Relaxed point defects in Ca2GeS4 (Pnma)

Each is one defect in a periodic cell, named by the atoms that it adds and removes. Nearby atoms may have rearranged, and its site needn't be the most stable one. Unless it was free, the lattice is the bulk crystal's, which may come from another functional.

One S vacancy (Ca16Ge8S31, charge -2), loosely relaxed in r2SCAN:
55
Lattice="0 8.2069 -6.3216 0 8.2069 6.3216 13.7189 0 0" pbc="T T T"
S 9.171 8.559 -4.824
S 5.588 6.158 -4.67
S 12.905 10.282 -4.639
Ge 1.417 9.898 -3.857
Ca 6.921 4.135 -3.183
Ca 3.224 5.979 -3.192
Ca 6.827 8.242 -3.177
Ca 10.634 10.273 -3.109
Ca 6.839 12.373 -3.09
Ge 12.482 6.147 -2.564
S 4.389 8.111 -1.901
S 4.624 4.236 -1.701
S 0.836 6.156 -1.729
S 7.832 6.208 -1.701
S 11.475 7.914 -1.655
S 11.491 4.384 -1.635
S 1.194 10.282 -1.587
S 8.176 10.271 -1.633
S 11.379 12.636 -1.642
S 1.261 2.026 -1.499
S 4.538 12.579 -1.395
S 7.633 14.426 -1.346
Ge 5.599 6.264 -0.57
Ge 5.55 14.364 -0.531
Ca 3.688 10.154 -0.198
Ca 3.803 2.235 -0.138
Ca 13.525 0.079 -0.028
Ca 9.917 6.17 0.007
Ca 0.066 8.239 -0.034
Ca 0.002 12.273 -0.049
Ca 0.064 4.119 0.103
Ca 9.938 14.365 0.164
Ge 8.144 2.115 0.584
Ge 8.122 10.216 0.565
S 6.087 2.114 1.443
S 6.064 10.274 1.408
S 9.174 3.859 1.524
S 12.432 6.195 1.54
S 9.132 8.479 1.537
S 9.209 11.961 1.472
S 12.486 14.357 1.546
S 2.268 11.962 1.624
S 2.324 3.726 1.687
S 2.312 8.469 1.699
S 12.933 10.236 1.738
S 5.595 6.183 1.991
Ge 1.283 10.224 2.604
Ca 3.164 6.063 3.122
Ca 6.739 8.238 3.245
Ca 10.582 10.263 3.242
Ge 12.421 6.162 3.737
S 0.746 6.233 4.647
S 11.322 7.89 4.655
S 8.16 10.28 4.704
S 4.408 7.904 4.998

One S vacancy (Ca16Ge8S31, charge +1, atomic moments summing to 0.6 μB), relaxed in r2SCAN:
55
Lattice="0 8.2069 -6.3216 0 8.2069 6.3216 13.7189 0 0" pbc="T T T"
S 9.151 8.485 -4.856
S 5.524 6.179 -4.678
S 12.946 10.217 -4.647
Ge 0.699 11.318 -3.334
Ca 6.872 8.209 -3.165
Ca 3.196 5.92 -3.106
Ca 10.584 10.227 -3.127
Ca 6.858 12.314 -3.136
Ge 12.433 6.171 -2.617
S 0.794 6.199 -1.775
S 11.428 4.407 -1.695
S 11.399 7.896 -1.668
S 11.475 12.526 -1.654
S 8.132 10.252 -1.639
S 1.335 1.958 -1.498
S 4.711 4.361 -1.467
S 7.701 6.194 -1.454
S 4.542 7.861 -1.516
S 1.327 10.176 -1.541
S 4.52 12.629 -1.507
S 7.61 14.381 -1.418
Ge 5.666 6.184 -0.557
Ge 5.55 14.362 -0.56
Ca 3.843 2.131 -0.16
Ca 0.035 4.073 -0.114
Ca 3.78 10.258 -0.105
Ca 13.684 8.205 0.002
Ca 10.004 6.135 0.108
Ca 0.054 12.262 0.052
Ca 9.961 14.302 0.07
Ge 8.122 2.046 0.571
Ge 8.145 10.231 0.557
S 6.092 10.284 1.443
S 6.057 2.047 1.465
S 9.136 3.796 1.506
S 12.503 6.072 1.513
S 9.157 8.489 1.509
S 9.212 11.974 1.473
S 12.471 14.373 1.498
S 2.351 3.798 1.62
S 5.622 6.172 1.633
S 2.32 8.472 1.605
S 2.349 11.946 1.715
S 12.958 10.23 1.785
Ge 1.31 10.18 2.602
Ca 3.133 6.167 3.031
Ca 6.953 12.343 3.119
Ca 6.847 8.232 3.182
Ca 10.583 10.247 3.244
Ge 12.458 6.074 3.711
S 0.791 6.169 4.627
S 11.318 7.804 4.564
S 8.127 10.273 4.695
S 4.498 7.913 4.864
Ca 13.487 8.229 6.184

One interstitial S atom (Ca16Ge8S33, charge -2), relaxed in r2SCAN:
57
Lattice="0 8.2069 -6.3216 0 8.2069 6.3216 13.7189 0 0" pbc="T T T"
S 9.211 8.522 -4.905
S 5.544 6.153 -4.687
S 2.246 8.258 -4.623
S 13.017 10.299 -4.589
Ge 1.317 10.03 -3.636
Ca 6.957 8.168 -3.218
Ca 6.826 12.276 -3.164
Ca 10.649 10.248 -3.133
Ca 2.997 6.152 -2.727
Ge 12.118 6.153 -2.712
S 0.406 6.154 -1.907
S 11.194 4.389 -1.712
S 11.194 7.919 -1.714
S 8.158 10.267 -1.668
S 11.397 12.607 -1.708
S 4.777 4.295 -1.507
S 7.694 6.153 -1.484
S 4.778 8.011 -1.509
S 4.513 12.626 -1.537
S 7.577 14.36 -1.475
S 1.234 2.18 -1.428
S 1.233 10.134 -1.428
Ge 5.623 6.153 -0.577
Ge 5.517 14.36 -0.561
Ca 3.714 1.962 -0.053
Ca 3.714 10.342 -0.054
Ca 13.679 0.008 -0.001
Ca 13.682 12.306 -0.001
Ca 9.909 14.363 -0.038
Ca 9.956 6.155 0.073
Ca 0.383 4.323 0.169
S 2.444 6.159 0.172
Ca 0.38 7.991 0.166
Ge 8.141 2.058 0.53
Ge 8.141 10.251 0.53
S 6.091 2.011 1.417
S 6.09 10.292 1.416
S 9.209 11.995 1.417
S 12.24 14.363 1.39
S 9.146 3.796 1.497
S 12.385 6.157 1.526
S 9.148 8.514 1.497
S 5.766 6.153 1.622
S 13.015 10.223 1.732
S 2.25 12.257 1.697
S 2.484 3.503 1.901
S 2.479 8.807 1.901
Ge 1.315 10.489 2.686
Ca 3.117 6.155 2.794
Ca 6.954 12.345 3.103
Ca 6.828 8.237 3.158
Ca 10.648 10.272 3.188
Ge 12.449 6.156 3.713
S 0.792 6.156 4.56
S 11.397 7.911 4.613
S 8.158 10.248 4.653
S 4.514 7.888 4.784

One interstitial S atom (Ca16Ge8S33, charge -1, atomic moments summing to 0.6 μB), loosely relaxed in r2SCAN:
57
Lattice="0 8.2069 -6.3216 0 8.2069 6.3216 13.7189 0 0" pbc="T T T"
S 9.207 8.508 -4.861
S 5.588 6.151 -4.689
S 2.241 8.339 -4.718
S 12.993 10.33 -4.618
Ge 1.305 10.096 -3.703
Ca 6.946 8.184 -3.188
Ca 6.875 12.284 -3.173
Ca 3.119 6.17 -3.135
Ca 10.656 10.232 -3.101
Ge 12.292 6.105 -2.692
S 0.626 6.138 -1.96
S 11.364 7.88 -1.687
S 11.386 12.601 -1.683
S 11.387 4.368 -1.631
S 8.175 10.261 -1.641
S 1.239 2.173 -1.472
S 4.583 4.392 -1.471
S 7.66 6.122 -1.476
S 4.697 7.97 -1.547
S 1.258 10.157 -1.497
S 4.582 12.584 -1.499
S 7.626 14.357 -1.471
Ge 5.602 6.171 -0.57
Ge 5.578 14.346 -0.566
Ca 3.73 1.972 -0.076
Ca 3.731 10.272 -0.099
Ca 0.114 8.07 0.015
Ca 13.693 12.297 -0.036
Ca 9.92 14.343 0.031
Ca 0.277 4.335 0.15
Ca 9.951 6.141 0.058
S 2.281 6.506 0.531
Ge 8.144 2.043 0.554
Ge 8.141 10.258 0.56
S 6.089 2.021 1.433
S 6.075 10.254 1.422
S 12.306 14.344 1.423
S 9.178 3.777 1.495
S 12.325 6.166 1.538
S 9.176 8.521 1.494
S 9.155 12.012 1.498
S 5.717 6.148 1.627
S 2.282 12.127 1.622
S 12.969 10.229 1.705
S 2.47 3.575 1.824
S 2.468 8.682 1.834
Ge 1.273 10.408 2.644
Ca 3.146 6.1 3.026
Ca 6.863 8.212 3.147
Ca 10.628 10.282 3.235
Ca 6.847 12.298 3.152
Ge 12.411 6.158 3.723
S 0.757 6.174 4.574
S 11.359 7.903 4.64
S 8.137 10.252 4.675
S 4.557 7.878 4.811
Ca 13.645 8.242 6.29

One interstitial Ge atom (Ca16Ge9S32, charge +4), loosely relaxed in r2SCAN:
57
Lattice="0 8.2069 -6.3216 0 8.2069 6.3216 13.7189 0 0" pbc="T T T"
Ge 11.744 8.359 -5.547
S 9.551 8.562 -4.993
S 12.27 6.327 -4.791
S 5.523 6.165 -4.698
S 12.806 10.112 -4.668
S 2.466 8.46 -4.626
Ge 1.349 10.107 -3.732
Ca 3.085 6.027 -3.192
Ca 6.865 12.295 -3.12
Ca 6.647 8.193 -3.003
Ca 10.555 10.418 -2.825
Ge 12.305 6.313 -2.452
S 0.887 13.879 -1.916
S 0.669 6.221 -1.751
S 11.249 4.536 -1.696
S 1.506 2.401 -1.585
S 1.13 10.169 -1.578
S 8.073 10.215 -1.595
S 4.465 12.567 -1.578
S 4.573 4.374 -1.479
S 7.622 6.158 -1.488
S 11.335 8.052 -1.538
S 11.274 12.818 -1.535
S 7.427 14.476 -1.469
S 4.423 7.83 -1.429
Ge 5.584 6.131 -0.572
Ge 5.378 14.324 -0.566
Ca 13.57 4.119 -0.111
Ca 3.685 10.239 -0.133
Ca 3.943 2.156 -0.003
Ca 13.628 12.209 -0.002
Ca 9.828 6.26 0.144
Ca 13.713 8.2 0.115
Ca 9.519 14.137 0.151
Ge 8.291 2.24 0.473
Ge 8.036 10.179 0.613
S 6.332 1.925 1.42
S 5.975 10.295 1.425
S 9.113 11.913 1.528
S 2.26 12.087 1.484
S 2.097 3.701 1.575
S 9.299 3.846 1.563
S 5.668 6.087 1.617
S 12.313 6.226 1.627
S 9.053 8.484 1.633
S 2.288 8.54 1.742
S 12.94 10.29 1.81
Ge 1.336 10.379 2.555
Ca 3.18 6.023 2.823
Ca 6.803 12.321 3.138
Ca 6.635 8.268 3.152
Ca 10.586 10.301 3.228
Ge 12.553 6.076 3.769
S 8.185 10.273 4.652
S 4.24 7.847 4.845
S 12.102 8.229 4.876
Ca 1.368 8.046 5.525

One interstitial Ge atom (Ca16Ge9S32, charge +3, atomic moments summing to 0.7 μB), relaxed in r2SCAN:
57
Lattice="0 8.2069 -6.3216 0 8.2069 6.3216 13.7189 0 0" pbc="T T T"
Ge 11.627 8.502 -5.575
S 12.289 6.408 -4.822
S 9.29 8.487 -4.831
S 5.529 6.146 -4.688
S 2.444 8.509 -4.62
S 12.886 10.221 -4.554
Ge 1.35 10.186 -3.707
Ca 6.827 4.105 -3.153
Ca 3.098 6.086 -3.204
Ca 6.723 8.191 -3.069
Ca 6.872 12.314 -3.117
Ca 10.533 10.377 -2.837
Ge 12.321 6.295 -2.512
S 0.683 6.204 -1.779
S 11.286 4.51 -1.724
S 1.446 2.332 -1.593
S 11.339 8.016 -1.555
S 8.057 10.231 -1.574
S 4.491 12.574 -1.569
S 11.315 12.741 -1.59
S 4.57 4.406 -1.484
S 7.642 6.16 -1.484
S 4.484 7.869 -1.456
S 1.221 10.199 -1.533
S 7.456 14.469 -1.439
Ge 5.601 6.156 -0.579
Ge 5.396 14.33 -0.555
Ca 13.605 4.119 -0.086
Ca 3.719 10.254 -0.117
Ca 3.891 2.147 -0.048
Ca 13.647 12.235 -0.012
Ca 9.86 6.21 0.139
Ca 0.003 8.203 0.065
Ca 9.637 14.142 0.099
Ge 8.208 2.136 0.549
Ge 8.054 10.189 0.63
S 6.202 1.996 1.459
S 12.355 6.168 1.543
S 5.996 10.29 1.462
S 9.128 11.93 1.538
S 2.269 12.091 1.519
S 2.187 3.745 1.571
S 9.267 3.787 1.551
S 5.684 6.122 1.613
S 9.071 8.475 1.619
S 2.292 8.543 1.712
S 12.931 10.288 1.768
Ge 1.316 10.364 2.536
Ca 3.199 6.057 2.848
Ca 6.672 8.262 3.181
Ca 10.592 10.27 3.247
Ge 12.551 6.055 3.705
S 0.897 5.684 4.375
S 11.972 8.078 4.741
S 8.172 10.236 4.705
S 4.242 7.843 4.865
Ca 1.184 8.02 5.634

One interstitial Ge atom (Ca16Ge9S32, charge +1, atomic moments summing to 0.6 μB), loosely relaxed in r2SCAN:
57
Lattice="0 8.2069 -6.3216 0 8.2069 6.3216 13.7189 0 0" pbc="T T T"
S 9.145 8.519 -4.833
S 5.575 6.154 -4.684
S 2.281 8.504 -4.672
S 12.898 10.213 -4.596
Ge 1.227 10.237 -3.73
Ca 3.08 6.153 -3.415
Ca 6.865 8.218 -3.233
Ca 6.917 12.286 -3.09
Ca 10.578 10.25 -3.049
Ge 12.398 6.155 -2.625
S 11.358 4.392 -1.651
S 11.357 7.917 -1.652
S 11.4 12.616 -1.69
S 8.09 2.117 -1.605
S 0.997 6.154 -1.571
S 8.092 10.193 -1.605
S 1.285 2.071 -1.535
S 7.741 6.155 -1.54
S 1.281 10.238 -1.534
S 4.556 12.615 -1.507
S 4.488 4.513 -1.353
S 4.489 7.796 -1.355
S 7.647 14.363 -1.399
Ge 5.58 14.361 -0.576
Ge 5.827 6.154 -0.499
Ca 3.727 1.989 -0.06
Ge 2.912 6.157 -0.148
Ca 3.726 10.316 -0.061
Ca 13.613 4.052 0.004
Ca 13.611 8.258 0.003
Ca 13.688 12.323 -0.036
Ca 10.016 6.156 0.123
Ca 9.993 14.363 0.078
Ge 8.123 2.081 0.594
Ge 8.123 10.229 0.594
S 6.054 2.092 1.464
S 9.167 3.81 1.525
S 12.467 6.155 1.519
S 9.167 8.5 1.525
S 6.053 10.217 1.463
S 9.143 11.999 1.489
S 12.416 14.363 1.462
S 2.26 8.513 1.648
S 2.264 3.793 1.651
S 5.773 6.154 1.677
S 12.896 10.305 1.725
S 2.28 12.01 1.65
Ge 1.226 10.277 2.592
Ca 3.14 6.153 3.05
Ca 6.863 12.299 3.089
Ca 6.916 8.23 3.231
Ca 10.577 10.269 3.273
Ge 12.447 6.155 3.718
S 0.795 6.154 4.577
S 11.401 7.902 4.631
S 4.555 7.899 4.814
Ca 13.689 8.194 6.285

S in place of one Ca atom (Ca15Ge8S33, charge -2), loosely relaxed in r2SCAN:
56
Lattice="0 8.2069 -6.3216 0 8.2069 6.3216 13.7189 0 0" pbc="T T T"
S 5.602 6.262 -4.789
S 9.193 8.553 -4.847
S 2.292 8.544 -4.675
S 12.919 10.311 -4.659
Ge 1.253 10.303 -3.718
Ca 3.163 6.167 -3.258
Ca 6.892 8.228 -3.169
Ca 10.658 10.289 -3.081
Ca 6.886 12.306 -3.092
Ge 12.456 6.202 -2.609
S 0.785 6.204 -1.758
S 11.42 4.463 -1.651
S 11.438 12.667 -1.668
S 4.622 4.345 -1.561
S 7.75 6.081 -1.601
S 4.668 7.84 -1.561
S 11.448 7.948 -1.65
S 1.28 10.319 -1.567
S 8.236 10.262 -1.649
S 4.583 12.708 -1.538
S 1.16 2.266 -1.423
Ge 5.694 6.112 -0.685
Ge 5.597 14.442 -0.685
Ca 3.721 2.09 -0.09
Ca 0.028 0.048 -0.013
Ca 0.142 8.281 0.013
Ca 0.1 12.342 -0.048
Ca 13.708 4.255 0.082
Ca 9.964 6.203 0.069
Ca 9.993 14.405 0.064
Ge 8.14 2.092 0.549
Ge 8.132 10.286 0.562
S 2.834 7.993 0.731
S 6.07 10.253 1.289
S 6.09 2.083 1.439
S 9.198 3.819 1.488
S 5.835 6.073 1.524
S 12.399 6.254 1.547
S 9.246 8.565 1.481
S 9.186 12.055 1.467
S 12.449 14.414 1.508
S 2.3 3.836 1.653
S 12.844 10.465 1.682
S 2.348 12.022 1.657
S 1.643 8.378 2.393
Ge 1.127 10.565 2.694
Ca 3.313 6.202 2.91
Ca 6.885 8.267 3.035
Ca 6.805 12.299 2.986
Ca 10.593 10.327 3.26
Ge 12.501 6.204 3.748
S 0.839 6.159 4.614
S 4.618 8.041 4.72
S 11.457 7.96 4.667
S 8.126 10.307 4.668
S 7.7 6.258 4.815

S in place of one Ca atom (Ca15Ge8S33, charge -1, atomic moments summing to 0.6 μB), loosely relaxed in r2SCAN:
56
Lattice="0 8.2069 -6.3216 0 8.2069 6.3216 13.7189 0 0" pbc="T T T"
S 9.168 8.544 -4.829
S 5.653 6.237 -4.692
S 2.277 8.544 -4.701
Ge 1.242 10.297 -3.756
Ca 3.184 6.241 -3.243
Ca 6.877 8.253 -3.112
Ca 10.627 10.312 -3.129
Ca 6.881 12.297 -3.067
Ge 12.429 6.158 -2.666
S 0.76 6.223 -1.794
S 11.32 7.884 -1.775
S 11.445 4.419 -1.675
S 11.418 12.698 -1.734
S 1.235 10.311 -1.593
S 8.241 10.26 -1.624
S 1.254 2.243 -1.512
S 4.57 4.368 -1.536
S 7.666 6.112 -1.51
S 7.703 14.429 -1.473
S 4.585 7.89 -1.416
S 4.626 12.627 -1.422
Ge 5.617 6.109 -0.6
Ge 5.633 14.382 -0.586
Ca 13.594 8.321 -0.219
Ca 3.765 2.075 -0.077
Ca 0.041 12.365 -0.125
Ca 0.018 0.062 -0.048
Ca 0.024 4.246 0.04
Ca 9.943 6.167 0.062
Ca 9.974 14.402 0.071
Ge 8.131 2.078 0.556
Ge 8.13 10.27 0.586
S 2.489 7.718 0.721
S 6.077 10.243 1.346
S 6.088 2.08 1.461
S 9.167 3.827 1.487
S 12.429 6.294 1.481
S 9.24 8.534 1.487
S 9.204 12.033 1.48
S 12.443 14.382 1.459
S 12.914 2.117 1.622
S 2.31 3.828 1.647
S 5.714 6.082 1.607
S 2.243 12.277 1.589
S 13.003 10.284 1.676
S 2.681 8.844 2.356
Ge 1.249 10.658 2.618
Ca 3.271 6.058 3.098
Ca 6.878 8.243 3.089
Ca 6.828 12.285 3.055
Ca 10.612 10.304 3.225
Ge 12.455 6.247 3.684
S 0.81 6.251 4.514
S 11.427 7.974 4.653
S 8.141 10.289 4.677
S 4.63 7.951 4.832

Ca in place of one S atom (Ca17Ge8S31, charge +2), relaxed in r2SCAN:
56
Lattice="0 8.2069 -6.3216 0 8.2069 6.3216 13.7189 0 0" pbc="T T T"
S 9.173 8.502 -4.888
S 5.499 6.21 -4.721
S 12.904 10.203 -4.603
Ge 1.257 9.706 -3.879
Ca 3.054 6.104 -3.262
Ca 6.92 4.186 -3.22
Ca 6.991 8.179 -3.208
Ca 10.604 10.212 -3.069
Ca 3.963 10.38 -3.017
Ge 12.451 6.106 -2.589
S 0.8 6.127 -1.715
S 11.437 7.876 -1.683
S 8.093 10.283 -1.656
S 11.416 12.54 -1.673
S 11.439 4.363 -1.644
S 4.59 4.536 -1.599
S 4.554 8.015 -1.565
S 1.441 10.238 -1.598
S 1.238 1.961 -1.466
S 4.603 12.525 -1.482
S 7.683 6.21 -1.434
S 7.635 14.438 -1.423
Ge 5.633 6.234 -0.603
Ge 5.586 14.385 -0.591
Ca 3.862 2.165 -0.449
Ca 0.027 4.049 0.045
Ca 0.021 8.203 -0.035
Ca 0.005 12.241 -0.035
Ca 10.048 6.164 0.092
Ca 10.003 14.286 0.077
Ca 3.669 10.181 0.28
Ge 8.162 2.055 0.546
Ge 8.142 10.25 0.548
S 6.023 2.086 1.447
S 9.198 3.782 1.462
S 12.505 6.108 1.517
S 9.128 8.495 1.486
S 6.096 10.315 1.468
S 9.185 11.991 1.475
S 12.486 14.311 1.528
S 2.409 3.51 1.576
S 5.521 6.195 1.582
S 12.869 10.207 1.708
S 2.211 8.42 1.766
S 2.212 11.954 1.782
Ge 1.152 10.179 2.654
Ca 3.013 6.02 3.025
Ca 7.027 4.222 3.124
Ca 6.819 8.225 3.13
Ca 10.552 10.25 3.255
Ge 12.427 6.082 3.707
S 0.748 6.161 4.636
S 11.278 7.808 4.558
S 8.02 10.288 4.69
S 4.437 7.812 4.774
Ca 13.432 8.2 6.214

Ca in place of one S atom (Ca17Ge8S31, charge +4), relaxed in r2SCAN:
56
Lattice="0 8.2069 -6.3216 0 8.2069 6.3216 13.7189 0 0" pbc="T T T"
S 9.197 8.495 -4.886
S 5.492 6.148 -4.699
S 12.82 10.248 -4.67
Ge 0.823 10.791 -3.568
Ca 6.995 4.192 -3.179
Ca 3.112 5.956 -3.193
Ca 6.992 8.134 -3.237
Ca 10.46 10.205 -2.992
Ca 4.044 10.326 -3.009
Ge 12.414 6.197 -2.633
S 11.387 4.424 -1.757
S 0.776 6.228 -1.781
S 11.399 7.916 -1.662
S 1.428 10.098 -1.652
S 11.455 12.465 -1.65
S 4.518 8.006 -1.56
S 7.976 10.258 -1.639
S 1.355 1.933 -1.487
S 4.641 4.512 -1.516
S 4.556 12.489 -1.493
S 7.684 6.241 -1.411
S 7.642 14.353 -1.396
Ca 4.055 2.07 -0.584
Ge 5.651 6.257 -0.572
Ge 5.606 14.301 -0.558
Ca 13.689 4.068 -0.263
Ca 10.021 6.146 0.097
Ca 13.597 8.111 0.078
Ca 13.64 12.298 0.134
Ca 10.001 14.276 0.07
Ca 3.83 10.222 0.339
Ge 8.188 2.039 0.547
Ge 8.157 10.236 0.562
S 6.011 2.053 1.446
S 9.197 3.769 1.471
S 12.51 5.943 1.491
S 9.171 8.482 1.472
S 9.222 11.973 1.46
S 12.483 14.456 1.49
S 2.377 3.56 1.576
S 5.525 6.199 1.605
S 6.156 10.289 1.581
S 2.217 8.422 1.652
S 2.221 11.937 1.741
S 12.882 10.189 1.766
Ge 1.2 10.151 2.622
Ca 3.075 6.141 3.041
Ca 7.014 4.206 3.106
Ca 6.909 8.16 3.155
Ca 10.526 10.227 3.25
Ge 12.417 5.999 3.68
S 11.318 7.756 4.511
S 0.762 6.012 4.582
S 8.012 10.261 4.703
S 4.491 7.755 4.802
Ca 13.516 8.155 6.063

Ca in place of one S atom (Ca17Ge8S31, charge -2), loosely relaxed in r2SCAN:
56
Lattice="0 8.2069 -6.3216 0 8.2069 6.3216 13.7189 0 0" pbc="T T T"
Ca 3.801 8.563 -5.335
S 9.05 8.458 -4.83
S 12.519 6.183 -4.736
S 12.725 10.248 -4.634
Ge 1.234 9.952 -3.719
Ca 2.966 5.856 -3.242
Ca 6.773 8.19 -3.132
Ca 6.943 12.231 -3.146
Ca 10.603 10.191 -3.036
S 4.027 8.406 -2.64
Ge 12.454 6.071 -2.532
S 11.48 4.28 -1.626
S 4.706 4.775 -1.609
S 0.777 6.068 -1.623
S 7.819 6.136 -1.64
S 11.405 7.816 -1.637
S 8.118 10.181 -1.632
S 4.62 12.461 -1.59
S 11.359 12.619 -1.621
S 0.938 10.18 -1.451
S 7.738 14.303 -1.495
Ge 5.649 14.193 -0.705
Ge 5.687 6.681 -0.586
S 2.067 1.903 -0.444
Ca 3.49 10.081 -0.346
Ca 13.614 0.193 -0.015
Ca 9.96 6.08 0.021
Ca 13.68 8.171 0.116
Ca 13.692 12.232 0.057
Ca 10.013 14.336 0.149
Ca 0.074 3.993 0.169
Ge 8.133 2 0.47
Ca 3.927 3.725 0.624
Ge 8.035 10.194 0.57
S 6.038 2.023 1.354
S 9.15 3.719 1.443
S 5.965 10.206 1.378
S 2.347 8.35 1.503
S 9.073 8.432 1.469
S 2.339 11.967 1.459
S 9.076 11.964 1.461
S 5.458 14.383 1.49
S 12.367 6.103 1.602
S 5.52 5.87 1.696
S 12.834 10.219 1.676
S 1.857 4.027 2.257
Ge 1.33 10.185 2.739
Ca 6.764 8.083 3.053
Ca 10.595 10.222 3.149
Ca 6.824 12.328 3.131
Ca 3.036 6.263 3.184
Ge 12.412 6.159 3.797
S 8.082 10.184 4.605
S 11.335 7.92 4.689
S 0.713 6.275 4.76
S 4.634 7.812 4.824

Ca in place of one S atom (Ca17Ge8S31, charge -4), loosely relaxed in r2SCAN:
56
Lattice="0 8.2069 -6.3216 0 8.2069 6.3216 13.7189 0 0" pbc="T T T"
S 2.568 8.283 -5.204
S 12.419 6.179 -4.757
S 9.249 8.564 -4.759
S 13.119 10.267 -4.668
S 5.972 6.39 -4.473
Ca 4.299 10.192 -4.023
Ge 1.496 10.257 -3.656
Ca 3.43 6.287 -3.36
Ca 10.79 10.266 -3.172
Ca 6.952 4.137 -3.1
Ca 7.223 8.122 -2.873
Ca 7.201 12.414 -2.916
Ge 12.48 6.178 -2.553
S 4.595 11.997 -2.086
S 4.593 8.456 -2.012
S 4.602 4.179 -1.844
S 0.848 6.227 -1.776
S 11.47 4.438 -1.587
S 11.361 7.875 -1.638
S 11.358 12.651 -1.641
S 8.155 2.061 -1.47
S 8.429 10.279 -1.539
S 0.963 10.266 -1.314
S 7.63 14.453 -1.257
S 7.613 6.059 -1.25
Ca 3.336 2.044 -0.889
Ge 5.333 6.134 -0.451
Ge 5.362 14.341 -0.436
Ca 3.621 10.268 -0.213
Ca 0.111 4.179 0.018
Ca 13.643 8.203 0.012
Ca 13.634 12.326 0.009
Ca 0.094 16.346 0.016
Ca 9.899 6.098 0.169
Ca 9.901 14.431 0.169
Ge 8.238 10.269 0.664
Ge 7.821 2.054 0.805
S 2.595 3.989 1.105
S 6.153 10.275 1.402
S 9.25 3.753 1.556
S 12.422 6.141 1.561
S 9.286 8.528 1.596
S 12.73 10.262 1.642
S 2.196 12.048 1.641
S 9.297 12.004 1.597
S 2.207 8.484 1.651
S 5.97 5.997 1.853
Ge 1.11 10.263 2.416
Ca 3.446 5.989 2.965
Ca 6.944 8.2 3.248
Ca 10.585 10.264 3.447
Ge 12.479 6.14 3.766
S 0.845 6.093 4.544
S 4.604 8.08 4.543
S 0.797 10.262 4.601
S 11.466 7.881 4.728

Ca in place of one S atom (Ca17Ge8S31, charge +3, atomic moments summing to 0.6 μB), relaxed in r2SCAN:
56
Lattice="0 8.2069 -6.3216 0 8.2069 6.3216 13.7189 0 0" pbc="T T T"
S 9.142 8.469 -4.907
S 5.484 6.158 -4.71
S 12.905 10.171 -4.649
Ge 0.608 11.288 -3.346
Ca 6.992 4.179 -3.218
Ca 3.12 5.95 -3.16
Ca 6.963 8.166 -3.216
Ca 10.551 10.187 -3.113
Ca 3.859 10.335 -3.057
Ge 12.421 6.141 -2.626
S 0.777 6.146 -1.765
S 11.383 4.385 -1.727
S 11.407 7.883 -1.689
S 8.086 10.25 -1.656
S 11.508 12.459 -1.684
S 4.536 7.989 -1.56
S 1.463 10.108 -1.618
S 4.69 4.486 -1.531
S 4.565 12.485 -1.505
S 7.709 6.233 -1.446
S 7.629 14.358 -1.407
Ge 5.681 6.245 -0.584
Ge 5.583 14.319 -0.576
Ca 3.935 2.112 -0.514
Ca 13.673 4.01 -0.169
Ca 13.666 8.142 -0.008
Ca 10.038 6.139 0.094
Ca 0.023 12.246 0.073
Ca 10.009 14.249 0.053
Ca 3.773 10.208 0.294
Ge 8.139 2.03 0.542
Ge 8.178 10.22 0.544
S 5.972 2.049 1.453
S 9.15 3.767 1.457
S 12.532 6.005 1.499
S 9.172 8.467 1.481
S 6.153 10.285 1.508
S 9.236 11.957 1.458
S 12.481 14.348 1.494
S 2.364 3.642 1.572
S 5.575 6.195 1.595
S 2.226 8.404 1.672
S 12.888 10.178 1.734
S 2.248 11.918 1.796
Ge 1.19 10.127 2.629
Ca 3.095 6.103 2.996
Ca 6.99 4.165 3.135
Ca 6.888 8.181 3.148
Ca 10.551 10.212 3.251
Ge 12.462 6.032 3.691
S 11.327 7.758 4.541
S 0.801 6.082 4.608
S 8.021 10.263 4.69
S 4.482 7.786 4.789
S 1.296 10.111 4.837
Ca 13.494 8.161 6.175

Ca in place of one S atom (Ca17Ge8S31, charge +1, atomic moments summing to 0.6 μB), loosely relaxed in r2SCAN:
56
Lattice="0 8.2069 -6.3216 0 8.2069 6.3216 13.7189 0 0" pbc="T T T"
S 9.159 8.505 -4.855
S 5.538 6.155 -4.696
S 12.848 10.256 -4.653
Ge 1.21 9.767 -3.916
Ca 6.926 4.156 -3.17
Ca 3.131 6.06 -3.233
Ca 6.938 8.165 -3.189
Ca 10.592 10.221 -3.065
Ca 3.925 10.452 -3.073
Ge 12.467 6.123 -2.604
S 4.47 8.13 -1.768
S 11.454 4.374 -1.672
S 0.816 6.146 -1.739
S 11.457 7.89 -1.692
S 11.407 12.561 -1.671
S 4.626 4.474 -1.605
S 1.379 10.276 -1.626
S 8.113 10.251 -1.636
S 1.229 1.982 -1.495
S 7.732 6.187 -1.494
S 4.595 12.494 -1.425
S 7.646 14.415 -1.373
Ge 5.589 14.353 -0.555
Ge 5.634 6.272 -0.533
Ca 3.852 2.188 -0.447
Ca 0.028 8.216 -0.054
Ca 0.015 12.256 -0.055
Ca 0.018 4.088 0.021
Ca 10.007 6.165 0.046
Ca 9.995 14.293 0.117
Ca 3.691 10.104 0.21
Ge 8.162 2.055 0.555
Ge 8.136 10.222 0.568
S 6.03 2.085 1.44
S 2.353 3.579 1.543
S 9.202 3.785 1.469
S 12.473 6.135 1.507
S 9.134 8.472 1.508
S 6.094 10.276 1.486
S 9.185 11.968 1.483
S 12.496 14.33 1.514
S 12.874 10.22 1.691
S 2.235 11.934 1.724
S 5.575 6.085 1.786
S 2.206 8.4 1.755
Ge 1.17 10.186 2.621
Ca 3.08 6.034 3.058
Ca 7.038 4.191 3.178
Ca 6.802 8.174 3.16
Ca 10.558 10.243 3.247
Ge 12.417 6.1 3.699
S 0.743 6.185 4.615
S 11.274 7.818 4.578
S 8.055 10.247 4.695
S 4.431 7.809 4.859
Ca 13.445 8.226 6.21
